Relaxed structures: LuSn on amorphous HfO2

The learned potential PET-MAD made the oxide and the electrode by melting and quenching. DFT then relaxed the atoms toward forces of 0.1 eV/Å.

A periodic stack of oxide and electrode (Hf42Lu22O84Sn21), relaxed in r2SCAN:
169
Lattice="10.5 0 0 0 10.5 0 0 0 25.727" pbc="T T T"
O 8.525 3.534 0.188
Hf 3.557 6.193 0.18
Hf 5.068 0.614 0.38
O 0.884 2.611 0.887
Hf 6.64 7.46 1.047
O 6.692 9.56 0.966
O 10.378 8.33 1.127
O 8.658 1.222 1.569
O 3.132 4.655 1.615
O 0.32 5.018 1.568
O 5.156 6.25 1.621
O 2.47 7.278 1.563
O 1.527 0.028 1.696
O 4.272 9.905 1.816
Hf 10.078 10.194 1.913
O 5.691 1.493 2.23
O 8.431 6.984 2.151
Hf 0.018 6.763 2.431
Hf 1.649 3.654 2.47
Hf 2.677 9.134 2.721
Hf 6.53 10.127 2.967
Hf 8.765 2.426 3.236
Hf 3.953 5.761 3.196
O 6.301 8.064 3.166
O 8.574 9.44 3.192
O 2.656 2.166 3.453
O 0.891 8.231 3.574
O 10.152 0.874 3.738
O 5.093 4.021 3.718
Hf 4.625 2.072 3.834
O 0.069 3.334 3.815
O 3.798 7.794 3.808
O 2.164 5.173 3.983
O 7.544 1.133 4.167
O 9.656 6.069 4.18
Hf 8.21 7.53 4.152
O 7.857 3.856 4.285
O 5.038 0.092 4.432
O 2.161 10.199 4.616
Hf 1.213 1.657 5.083
Hf 5.297 7.829 5.136
O 4.546 5.871 5.203
O 7.052 9.22 5.235
Hf 8.92 10.372 5.202
O 6.914 6.496 5.282
Hf 6.192 4.505 5.545
O 9.549 8.457 5.455
Hf 9.537 4.412 5.611
Hf 1.093 8.763 5.644
O 5.456 2.361 5.806
O 2.476 3.044 5.979
O 10.026 2.493 6.087
Hf 2.458 5.282 6.069
O 0.229 0.145 6.209
Hf 6.058 0.377 6.263
O 2.455 7.395 6.251
O 0.573 5.255 6.477
O 7.974 0.612 6.849
O 7.907 4.425 6.851
O 5.104 8.803 6.874
Lu 3.868 2.678 7.608
Lu 9.735 1.329 8.02
Sn 4.688 5.429 8.202
Lu 3.308 8.079 8.178
Lu 6.669 8.116 8.506
Sn 0.502 9.06 8.665
Sn 5.157 0.203 8.985
Lu 7.436 4.536 8.985
Sn 1.022 3.423 9.189
Lu 2.473 0.531 10.129
Sn 5.248 2.605 10.505
Sn 8.21 2.115 10.677
Sn 1.498 7.329 10.841
Lu 3.077 4.614 10.964
Sn 7.971 7.045 11.038
Sn 4.925 7.07 10.997
Lu 9.714 9.611 11.333
Lu 10.005 4.888 11.388
Lu 6.31 9.726 11.72
Sn 0.607 1.962 11.754
Lu 6.545 4.644 12.743
Sn 2.76 9.344 12.67
Lu 4.199 1.598 13.169
Lu 8.24 1.603 13.636
Sn 3.635 4.557 13.938
Lu 1.35 6.855 14.099
Sn 9.356 4.927 14.221
Lu 8.199 8.032 14.22
Lu 4.697 7.508 14.31
Sn 0.068 10.056 14.286
Lu 1.173 2.778 14.558
Sn 6.096 10.24 15.032
Lu 2.854 10.364 15.739
Sn 6.782 5.699 15.77
Lu 5.506 2.808 16.034
Sn 8.777 3.165 16.437
Sn 2.632 4.752 16.631
Lu 8.691 0.235 16.765
Sn 2.975 7.627 16.881
Sn 0.234 8.614 16.868
Lu 10.085 5.744 17.096
Sn 1.078 1.924 17.474
Lu 5.913 7.805 17.847
O 5.314 2.131 18.356
O 8.199 0.519 18.883
Hf 3.884 3.419 19.062
O 10.306 5.586 19.225
O 5.781 9.495 19.248
O 7.494 7.352 19.485
Hf 6.317 0.862 19.604
Hf 0.934 3.895 19.723
O 2.681 5.024 19.706
O 4.951 7.073 19.692
Hf 9.994 0.604 19.868
O 2.649 2.497 20.322
O 9.951 2.599 20.294
O 5.141 4.392 20.401
Hf 9.054 6.628 20.448
O 1.407 10.493 20.413
O 9.738 8.928 20.632
Hf 6.199 8.233 20.866
Hf 3.854 6.043 20.979
O 7.059 2.13 21.057
O 8.381 4.831 21.113
O 4.829 0.888 21.233
Hf 1.168 8.685 21.386
Hf 2.883 0.918 21.542
O 2.106 6.92 21.497
Hf 6.646 3.988 21.62
O 6.993 10.034 21.589
O 0.841 4.062 21.809
O 9.553 0.814 21.917
O 7.803 7.574 22.098
O 10.225 6.787 22.181
O 2.902 9.473 22.18
Hf 9.671 2.887 22.316
O 4.829 7.618 22.275
Hf 8.814 9.453 22.609
O 3.317 4.9 22.657
Hf 6.324 1.092 22.899
Hf 1.296 5.658 23.025
O 5.328 2.958 23.079
O 0.381 9.274 23.075
O 6.854 5.209 23.227
O 2.417 1.746 23.323
O 7.839 2.749 23.366
O 9.675 4.619 23.585
Hf 8.584 6.415 23.703
Hf 3.884 8.666 23.805
O 7.864 0.178 23.926
Hf 3.559 3.4 23.998
O 5.021 10.387 24.092
O 10.389 2.26 24.283
O 2.418 7.18 24.303
O 8.97 8.293 24.337
O 1.914 4.457 24.729
Hf 6.729 4.077 24.869
O 0.058 6.36 24.858
Hf 0.536 8.383 24.947
O 2.275 9.681 24.94
Hf 8.621 1.505 25.241
O 4.769 4.539 25.203
Hf 1.576 1.067 25.291
O 6.481 1.916 25.316
O 4.9 7.652 25.292
Hf 10.451 4.183 25.468
O 7.453 6.052 25.462
O 10.192 0.046 25.566
O 3.496 1.824 25.662

A periodic stack of oxide and electrode (Hf42Lu22O84Sn21), relaxed in r2SCAN:
169
Lattice="10.5 0 0 0 10.5 0 0 0 25.2683" pbc="T T T"
Hf 7.547 0.458 0.122
O 4.698 1.363 0.13
O 0.758 1.125 0.23
O 9.387 8.045 0.161
O 7.222 2.41 0.598
O 3.764 9.192 0.676
Hf 2.431 7.652 0.774
O 1.076 5.985 0.963
O 6.976 7.352 1.526
O 8.921 0.038 1.646
O 9.813 3.507 1.629
O 4.081 6.803 1.623
O 4.761 3.509 1.676
Hf 5.378 8.643 1.748
O 2.733 1.151 1.799
O 6.171 0.043 2.083
Hf 0.563 1.82 2.096
O 6.97 4.983 2.101
Hf 9.77 8.626 2.132
O 1.367 8.868 2.073
Hf 4.69 1.534 2.273
O 9.471 6.66 2.43
Hf 7.938 3.326 2.536
Hf 0.165 5.02 2.701
Hf 4.883 5.281 2.687
O 1.536 3.432 2.798
O 8.095 8.742 3.325
O 3.985 9.553 3.314
O 6.636 2.054 3.408
O 9.292 1.769 3.519
Hf 7.645 6.593 3.473
Hf 7.74 0.229 3.602
O 5.704 7.606 3.632
O 1.19 1.026 3.906
O 8.905 4.682 3.852
O 3.351 5.082 3.899
Hf 1.956 9.586 4.026
O 0.109 8.639 4.074
O 3.995 2.07 4.218
O 6.095 5.287 4.361
Hf 2.464 3.297 4.628
O 0.895 5.038 4.771
O 2.773 7.905 4.872
O 6.142 10.214 5.027
Hf 4.722 8.605 5.059
O 8.686 6.983 5.255
O 8.836 10.418 5.303
Hf 10.262 1.365 5.457
Hf 5.055 1.186 5.775
Hf 2.387 6.181 5.797
Hf 9.767 8.608 5.937
O 3.57 10.269 5.872
O 9.471 3.101 6.021
Hf 9.564 5.217 6.048
O 0.907 9.997 5.962
O 6.034 2.884 6.126
O 3.422 4.319 6.219
Hf 5.659 4.886 6.25
O 1.656 2.275 6.263
O 4.737 6.899 6.375
O 0.564 7.036 6.489
O 7.613 4.94 6.6
Lu 7.817 2.867 7.389
Lu 2.118 0.381 7.487
Lu 2.479 3.748 8.102
Sn 9.178 0.393 8.54
Lu 4.479 6.999 8.558
Lu 0.985 6.911 8.657
Sn 4.947 1.378 8.821
Sn 8.431 7.962 8.89
Sn 9.664 4.594 9.177
Sn 5.699 4.317 9.332
Sn 3.029 9.307 9.805
Sn 0.575 2.111 9.967
Lu 6.245 9.486 10.549
Lu 7.75 2.44 10.671
Sn 3.015 5.351 10.652
Lu 0.2 9.695 11.024
Lu 3.247 1.705 11.307
Lu 5.854 5.845 11.918
Lu 0.216 5.612 11.982
Sn 8.464 7.593 12.032
Lu 3.211 7.971 12.471
Sn 8.189 0.27 12.804
Sn 8.167 4.259 12.977
Sn 2.672 4.055 13.248
Sn 5.085 0.21 13.262
Lu 10.466 2.237 13.321
Sn 1.982 0.063 13.718
Lu 6.592 8.29 14.222
Lu 5.399 3.241 14.287
Lu 10.137 8.842 14.318
Sn 1.549 6.374 14.755
Sn 4.68 6.159 14.97
Lu 9.221 5.748 15.54
Lu 7.029 0.767 15.846
Lu 3.348 8.777 15.865
Sn 3.695 1.495 16.189
Sn 9.919 2.756 16.38
Sn 7.217 3.846 16.627
Sn 8.207 8.529 16.761
Lu 1.037 0.352 17.08
Sn 0.48 7.886 17.316
Lu 1.527 4.824 17.797
Lu 6.069 6.508 17.808
O 6.516 0.429 17.94
O 4.807 7.999 18.844
Hf 7.073 2.113 18.875
O 2.071 3.133 19
O 5.156 2.673 19.14
O 1.431 0.588 19.285
Hf 3.391 1.629 19.317
O 8.936 2.774 19.265
Hf 8.572 4.824 19.294
O 4.928 5.434 19.384
Hf 5.849 9.697 19.431
O 2.206 6 19.491
O 7.459 6.524 19.47
O 0.09 4.673 19.566
Hf 0.31 2.414 19.795
O 4.18 10.424 19.972
Hf 3.804 6.884 20.226
O 9.851 7.709 20.274
O 6.902 0.791 20.461
Hf 0.287 9.568 20.465
O 9.77 0.81 20.594
O 7.221 3.784 20.577
Hf 5.224 3.957 20.738
Hf 0.63 6.242 20.845
O 1.948 8.047 20.895
O 3.687 2.603 21.169
Hf 7.974 7.427 21.234
O 6.403 8.776 21.215
O 9.025 5.543 21.415
O 0.927 2.566 21.719
O 3.822 5.136 21.71
O 8.985 9.367 21.769
Hf 8.168 0.788 21.952
O 6.441 5.896 22.088
O 4.235 7.642 22.152
O 1.357 5.144 22.368
O 0.913 9.958 22.392
Hf 2.582 3.486 22.578
O 8.857 2.586 22.739
Hf 7.777 4.384 22.699
O 6.003 3.245 22.815
O 0.353 7.302 22.925
Hf 2.415 8.483 22.867
Hf 5.687 9.104 23.243
O 6.733 0.385 23.345
O 7.942 7.905 23.332
Hf 4.717 5.907 23.403
O 3.827 9.847 23.436
O 2.386 1.714 23.64
Hf 0.272 1.848 23.599
Hf 9.878 8.917 23.655
O 9.212 0.366 24.038
O 3.816 4.171 24.181
O 8.982 5.415 24.196
Hf 0.506 5.597 24.234
O 2.741 6.812 24.166
O 0.717 3.644 24.261
O 5.587 7.386 24.384
O 6.441 5.016 24.564
O 1.484 9.079 24.677
Hf 5.467 3.16 24.822
Hf 7.541 6.801 24.991
Hf 2.777 0.389 25.132
O 6.468 9.338 25.24

A periodic stack of oxide and electrode (Hf42Lu22O84Sn21), relaxed in r2SCAN:
169
Lattice="10.5 0 0 0 10.5 0 0 0 25.1734" pbc="T T T"
O 6.288 0.964 0.207
Hf 0.878 4.49 0.238
O 9.746 5.771 0.756
O 10.011 3.095 0.908
Hf 5.853 9.593 0.86
O 7.023 5.62 0.978
Hf 0.061 7.784 1.136
O 4.003 0.087 1.317
O 7.514 2.852 1.325
O 1.683 6.324 1.286
O 7.125 8.081 1.277
Hf 10.343 0.996 1.358
O 4.503 2.703 1.409
O 4.344 6.256 1.505
O 1.847 9.106 1.538
O 9.737 9.572 1.65
Hf 8.548 4.512 1.838
O 2.025 3.921 1.922
Hf 6.14 1.747 2.353
Hf 6.017 6.901 2.547
O 7.004 10.475 2.483
O 4.936 8.675 2.59
O 1.633 0.982 2.687
Hf 3.012 2.526 2.905
Hf 2.939 5.734 3.036
Hf 3.139 9.558 2.964
O 9.725 7.415 3.083
O 9.631 1.066 3.236
O 7.093 5.235 3.356
O 9.593 4.657 3.499
Hf 8.692 9.45 3.472
O 2.503 7.719 3.618
O 4.492 1.087 3.718
O 4.094 4.005 3.703
O 7.381 7.921 4.033
O 6.753 2.651 4.099
O 4.734 6.375 4.134
O 1.546 5.487 4.39
O 0.094 9.377 4.505
Hf 0.65 0.835 4.59
Hf 8.452 6.247 4.584
O 1.894 2.682 4.8
Hf 5.781 4.42 4.811
O 2.584 10.222 4.904
Hf 1.035 7.574 5.07
O 8.181 10.498 5.193
Hf 0.122 4.17 5.254
Hf 4.418 0.336 5.61
O 10.009 2.159 5.624
Hf 7.905 2.092 5.742
O 10.106 6.265 5.689
O 8.526 4.246 5.768
O 6.639 6.045 5.838
O 5.138 8.961 5.997
O 4.2 4.888 6.146
Hf 4.544 7.004 6.147
O 2.568 7.205 6.398
O 6.238 0.899 6.488
Hf 2.963 3.51 6.666
Lu 7.194 9.437 6.789
O 3.749 1.663 6.885
O 1.233 4.439 6.952
Lu 7.479 5.005 7.578
Sn 10.04 8.58 7.792
Lu 1.629 6.253 8.198
Lu 5.566 2.024 8.264
Sn 8.661 2.446 8.736
Sn 5.217 6.671 8.986
Sn 3.58 4.136 9.495
Sn 9.826 4.846 9.71
Sn 2.011 0.38 9.841
Lu 8.164 7.453 9.908
Sn 6.272 9.855 9.863
Lu 9.523 0.09 10.201
Sn 0.777 8.076 10.627
Lu 6.428 4.612 10.905
Lu 3.906 8.387 11.03
Sn 7.177 1.772 11.164
Lu 4.092 1.851 11.577
Lu 1.749 5.374 11.833
Sn 1.059 2.301 11.992
Sn 9.067 5.732 12.365
Lu 7.57 9.369 12.724
Lu 1.658 9.818 13.064
Sn 4.503 4.567 13.243
Sn 4.715 10.152 13.479
Sn 9.591 0.855 13.731
Lu 6.559 2.469 14.068
Lu 3.67 7.354 14.308
Lu 6.97 6.422 14.407
Lu 9.899 3.783 14.455
Lu 2.632 2.127 14.768
Sn 0.308 7.414 14.816
Sn 1.994 5.066 15.138
Sn 8.208 8.993 15.835
Sn 3.343 9.772 16.034
Lu 4.662 4.626 16.337
Sn 7.648 4.339 16.36
Sn 5.067 1.512 16.549
Lu 0.438 10.206 16.567
Sn 0.346 2.627 17.207
Lu 5.7 8.018 17.177
Lu 7.888 1.501 17.389
Lu 9.568 6.394 17.378
O 4.349 4.422 18.412
O 1.1 6.412 18.506
O 3.998 7.608 18.597
O 0.831 9.925 18.728
O 6.555 6.438 18.797
O 9.213 7.874 19.033
O 6.141 9.198 19.062
Hf 4.318 2.496 19.194
O 7.644 2.466 19.301
Hf 1.095 4.554 19.396
Hf 7.568 4.622 19.413
O 9.549 5.068 19.5
Hf 0.701 8.051 19.502
O 2.418 2.938 19.629
Hf 1.213 1.195 19.702
Hf 4.481 6 19.687
O 3.348 0.579 19.765
Hf 4.257 9.229 19.834
Hf 7.483 7.975 20.026
O 5.764 4.67 20.638
O 2.771 5.434 20.602
O 2.309 8.583 20.695
O 5.303 1.973 20.827
O 9.989 1.302 20.89
O 5.164 7.503 21.015
O 7.813 6.269 21.137
Hf 8.17 1.921 21.228
O 8.119 3.902 21.388
O 0.652 4.186 21.373
O 0.13 7.212 21.352
O 8.118 9.058 21.54
O 5 9.928 21.648
O 1.882 1.354 21.756
Hf 9.663 5.468 21.948
Hf 3.882 1.149 22.007
Hf 6.585 4.974 22.435
Hf 2.325 4.747 22.523
O 3.788 3.351 22.583
Hf 1.439 8.27 22.592
O 7.436 0.867 22.812
O 0.102 9.854 22.843
Hf 4.881 8.315 22.877
O 3.163 6.868 22.983
O 3.011 9.575 23.025
Hf 0.425 1.538 23.124
O 9.218 2.612 23.114
Hf 8.57 9.647 23.346
O 8.321 5.459 23.509
O 0.697 5.681 23.517
O 5.852 6.479 23.55
O 6.227 3.461 23.846
O 1.349 3.198 23.869
O 6.68 8.867 24.023
O 3.87 1.23 24.066
Hf 7.742 2.104 24.515
Hf 4.357 3.087 24.572
O 1.552 8.138 24.622
O 9.236 8.073 24.584
O 3.111 4.784 24.657
Hf 7.55 6.92 24.755
O 9.115 0.65 24.852
O 1.209 0.839 24.981
O 4.322 8.483 24.962
Hf 2.723 10.052 25.021
Hf 3.152 6.78 25.118

A periodic stack of oxide and electrode (Hf42Lu22O84Sn21), relaxed in r2SCAN:
169
Lattice="10.5 0 0 0 10.5 0 0 0 25.4041" pbc="T T T"
O 9.614 0.111 0.191
O 5.008 0.496 0.337
Hf 3.053 7.126 0.254
Hf 3.206 1.899 0.425
O 1.224 1.388 0.694
Hf 7.461 7.13 0.669
O 8.821 2.651 0.883
O 9.076 5.785 0.896
O 4.233 5.721 1.045
Hf 6.849 1.841 1.308
O 1.397 6.262 1.299
O 7.396 10.297 1.324
O 3.177 8.841 1.371
O 5.095 2.889 1.454
O 6.732 5.221 1.544
O 2.739 3.458 1.808
O 5.837 7.761 1.845
O 0.692 9.432 1.903
Hf 5.11 9.68 1.913
Hf 8.713 4.301 2.186
O 3.216 0.832 2.307
Hf 9.233 9.821 2.26
O 8.419 7.923 2.471
O 0.121 3.767 2.681
Hf 1.841 4.94 2.816
O 7.41 2.952 2.906
Hf 5.319 5.853 2.908
O 5.676 0.838 2.987
Hf 2.225 9.784 3.232
Hf 4.12 2.5 3.293
O 9.482 0.981 3.466
O 3.399 6.176 3.588
O 4.213 9.25 3.768
O 8.146 5.406 3.887
O 5.334 4.081 4.036
O 2.516 3.436 4.237
Hf 0.433 2.432 4.286
O 9.647 9.064 4.317
Hf 7.999 7.444 4.37
O 1.4 0.594 4.537
O 5.873 6.966 4.509
O 7.172 9.359 4.635
O 0.815 5.096 4.778
O 1.956 8.36 4.785
O 3.949 1.349 4.99
O 7.063 1.493 4.982
Hf 7.147 3.505 4.978
Hf 5.497 0.074 5.121
Hf 8.558 0.201 5.189
O 9.262 3.183 5.169
Hf 3.905 7.575 5.195
O 9.496 7.005 5.781
Hf 0.312 8.584 5.997
O 1.115 2.675 6.207
Hf 2.32 4.402 6.163
Hf 9.771 5.03 6.191
O 4.788 9.002 6.296
O 7.714 4.842 6.457
O 3.363 6.163 6.51
Lu 2.513 1.117 6.583
O 9.759 10.21 6.69
O 0.903 5.295 7.373
Sn 6.06 1.692 7.578
Lu 6.536 4.619 8.204
Lu 5.516 9.308 8.302
Sn 1.778 9.281 8.508
Lu 2.516 6.298 8.624
Sn 3.561 3.248 8.73
Lu 8.936 10.399 8.728
Sn 8.052 7.463 8.866
Sn 8.874 2.748 9.795
Sn 5.305 6.847 10.229
Lu 1.467 1.455 10.363
Lu 5.875 1.844 10.582
Lu 0.03 7.692 10.667
Sn 3.96 9.85 10.925
Sn 0.385 4.507 10.991
Lu 7.922 5.373 11.209
Lu 3.458 4.424 11.537
Lu 7.26 9.145 11.477
Sn 2.68 7.335 11.986
Sn 10.084 10.195 12.18
Sn 6.061 3.876 12.947
Lu 8.437 1.964 13.005
Sn 5.578 0.353 13.319
Sn 1.298 2.884 13.328
Sn 8.732 7.218 13.4
Lu 2.374 10.214 13.482
Lu 5.225 6.827 13.64
Lu 1.081 5.918 14.277
Lu 4.075 2.725 14.895
Sn 10.484 9.159 15.012
Lu 8.075 4.74 15.15
Lu 7.503 9.411 15.3
Sn 4.538 9.217 15.528
Sn 7.171 1.878 16.071
Lu 10.386 2.24 16.194
Sn 3.653 5.468 16.313
Sn 6.414 6.821 16.497
Sn 2.509 0.845 16.76
Sn 0.131 5.13 17.015
Lu 2.293 8.069 17.134
Lu 5.876 4.009 17.963
Lu 5.222 0.178 18.056
O 9.848 1.627 18.205
O 0.575 8.641 18.366
Hf 0.443 0.049 18.867
O 3.59 8.089 18.991
Hf 8.029 1.871 19.06
O 5.822 2.046 19.079
O 7.799 3.824 19.177
Hf 3.857 6.095 19.449
Hf 10.477 6.95 19.378
O 1.837 5.882 19.472
O 3.55 3.913 19.585
O 5.795 5.505 19.608
O 8.471 7.38 19.645
O 6.06 9.4 19.659
O 3.817 0.391 19.86
O 9.02 10.328 19.879
Hf 1.464 3.955 20.031
Hf 7.712 5.489 20.375
O 9.821 5.321 20.511
Hf 4.412 2.239 20.572
Hf 4.152 9.09 20.692
O 0.966 0.465 20.768
Hf 7.585 8.821 20.762
O 0.721 7.842 20.98
O 7.777 1.622 21.143
O 10.473 2.868 21.141
O 3.811 6.976 21.439
O 2.601 2.644 21.487
Hf 9.655 0.871 21.701
O 7.056 6.993 21.686
O 1.6 4.986 21.842
O 5.435 3.2 21.931
O 7.963 4.378 22.148
O 2.686 9.271 22.146
O 5.634 8.994 22.166
O 4.296 0.861 22.385
Hf 9.968 4.452 22.415
O 8.633 9.63 22.405
Hf 2.22 0.815 22.477
Hf 1.791 7.287 22.453
Hf 7.057 2.559 22.859
O 10.348 6.43 23.042
Hf 5.609 7.028 23.11
Hf 2.954 4.114 23.166
O 9.128 2.169 23.31
O 0.431 0.311 23.439
O 4.643 5.295 23.473
O 6.76 0.631 23.738
Hf 4.917 10.084 23.835
O 1.757 2.592 23.901
O 2.21 5.778 24.194
O 4.154 8.051 24.213
Hf 8.182 9.759 24.353
O 2.878 0.183 24.471
O 10.313 4.304 24.495
O 6.72 6.047 24.525
O 1.368 8.077 24.542
O 4.085 3.164 24.565
O 6.58 8.606 24.627
O 6.777 3.038 24.846
Hf 10.303 2.311 24.962
Hf 0.049 6.335 25.028
O 9.111 8.031 25.142
Hf 5.487 4.51 25.268
Hf 1.098 9.962 25.292

A periodic stack of oxide and electrode (Hf42Lu22O84Sn21), relaxed in r2SCAN:
169
Lattice="10.5 0 0 0 10.5 0 0 0 25.7372" pbc="T T T"
Hf 7.701 6.865 0.044
Hf 5.099 9.985 0.065
Hf 1.815 0.663 0.327
Hf 8.341 1 0.523
O 6.507 1.969 0.539
Hf 2.841 4.138 0.56
O 10.415 1.345 0.715
O 8.412 4.899 0.687
Hf 0.594 7.822 0.83
O 6.989 10.073 1.248
O 0.911 4.477 1.342
O 1.847 9.495 1.282
O 2.239 2.194 1.643
O 4.681 8.858 1.723
O 9.672 8.889 1.678
O 2.232 7.122 1.788
O 6.296 4.227 1.884
O 7.717 7.026 2.05
Hf 0.145 2.819 2.2
O 3.38 4.814 2.25
O 8.413 2.124 2.293
O 4.761 0.914 2.527
O 10.439 6.531 2.575
Hf 6.187 2.379 2.676
Hf 7.969 5.05 2.789
Hf 3.026 8.67 2.885
Hf 6.148 9.802 3.12
Hf 1.721 5.596 3.16
O 9.569 3.985 3.398
Hf 9.273 7.918 3.432
Hf 3.065 1.9 3.559
O 0.022 1.517 3.735
O 2.46 10.482 3.667
O 1.725 3.571 3.84
O 6.964 0.977 4.014
O 4.7 2.843 4.17
O 7.147 3.623 4.208
O 0.659 8.718 4.168
O 4.702 8.92 4.249
O 7.616 8.919 4.223
O 2.817 7.118 4.319
Hf 8.688 2.165 4.507
O 8.428 6.163 4.452
Hf 0.813 0.1 4.975
O 0.9 5.594 5.34
O 5.64 5.812 5.281
O 9.238 0.321 5.522
O 2.139 1.68 5.458
Hf 4.755 7.472 5.641
Hf 5.508 3.9 5.683
O 9.599 7.824 5.885
O 9.594 3.449 6.034
Hf 1.6 3.536 6.017
Hf 1.384 7.637 6.028
Hf 9.452 5.664 6.082
Hf 8.16 9.172 6.255
O 3.489 4.167 6.415
O 6.215 8.454 6.679
O 1.343 9.614 6.66
O 6.795 3.036 6.843
O 3.239 7.142 6.882
Lu 8.552 2.946 7.986
Lu 3.052 5.414 8.27
Lu 0.94 10.29 8.659
Sn 8.292 0.032 8.864
Sn 1.225 2.94 8.885
Sn 8.27 5.91 8.891
Sn 0.556 7.079 8.876
Lu 6.04 8.503 8.875
Sn 3.792 0.023 9.743
Sn 5.352 5.89 10.19
Lu 10.487 4.794 10.949
Lu 2.63 7.896 10.874
Lu 8.945 8.275 10.873
Lu 6.352 0.711 11.116
Sn 9.91 1.383 11.236
Lu 2.748 2.406 11.63
Sn 5.719 3.549 12.08
Sn 3.145 5.391 12.539
Lu 5.899 7.875 12.618
Sn 3.657 10.156 12.689
Sn 8.475 5.823 12.963
Sn 0.479 7.521 12.962
Sn 8.167 10.209 13.29
Lu 8.352 2.862 13.627
Lu 0.683 0.3 13.97
Lu 2.953 7.834 14.632
Lu 0.832 4.829 14.676
Lu 5.64 0.519 14.857
Lu 5.061 4.608 14.899
Sn 2.97 2.472 15.02
Lu 8.733 7.896 15.187
Sn 5.751 7.458 15.722
Sn 10.15 2.438 16.221
Sn 2.516 10.452 16.39
Sn 7.169 3.08 16.544
Sn 0.782 7.522 16.741
Sn 2.773 5.046 16.986
Sn 6.915 9.545 17.293
Lu 9.957 10.25 17.7
Lu 4.884 1.49 17.875
Lu 9.621 5.092 17.998
Lu 4.082 8.524 18.165
Lu 5.842 5.373 18.256
O 7.812 6.172 18.502
O 3.484 2.455 19.175
O 9.002 0.754 19.437
Hf 7.99 2.417 19.419
O 5.395 7.14 19.489
O 0.759 10.041 19.544
O 4.069 10.368 19.498
O 6.209 1.453 19.564
O 9.581 3.691 19.617
O 9.33 8.494 19.645
Hf 0.913 7.826 19.684
Hf 2.267 0.875 19.778
O 0.175 6.032 19.8
Hf 7.532 7.601 19.863
O 2.885 7.835 19.917
O 5.421 4.526 20.487
O 1.473 2.671 20.736
Hf 3.751 3.501 20.827
Hf 5.541 0.157 20.97
Hf 0.345 4.443 21.048
Hf 9.632 10.09 20.999
O 2.536 5.118 21.141
O 7.868 6.175 21.24
O 7.656 3.126 21.348
Hf 4.381 7.493 21.294
O 6.279 8.618 21.416
O 2.134 0.47 21.714
O 7.514 0.403 21.815
O 4.677 1.768 21.775
O 0.747 8.622 21.851
O 4.064 9.335 22.011
Hf 6.807 4.854 22.117
O 8.778 8.676 22.185
O 10.037 1.012 22.344
Hf 1.209 2.209 22.767
O 9.846 3.434 22.758
O 5.264 6.181 22.759
O 3.243 3.299 22.938
O 0.271 5.773 22.892
O 2.957 7.206 22.888
Hf 8.329 2.009 22.985
Hf 2.323 9.37 23.073
Hf 2.243 5.125 23.189
Hf 10.098 7.645 23.392
Hf 7.253 9.363 23.372
O 6.401 3.09 23.59
O 5.675 0.238 23.866
Hf 4.669 2.055 23.886
O 7.93 5.253 23.947
O 1.711 0.647 24.104
O 8.253 0.349 24.348
Hf 4.47 7.029 24.5
O 8.523 8.226 24.545
O 1.259 3.679 24.591
O 0.898 8.579 24.556
Hf 9.796 4.516 24.665
O 3.641 8.889 24.787
O 6.129 8.326 24.874
O 8.63 2.807 24.997
O 3.006 5.759 25.088
O 10.049 6.481 25.32
O 4.555 3.509 25.368
O 3.807 1.003 25.523
O 5.919 5.908 25.525
Hf 6.666 3.938 25.558
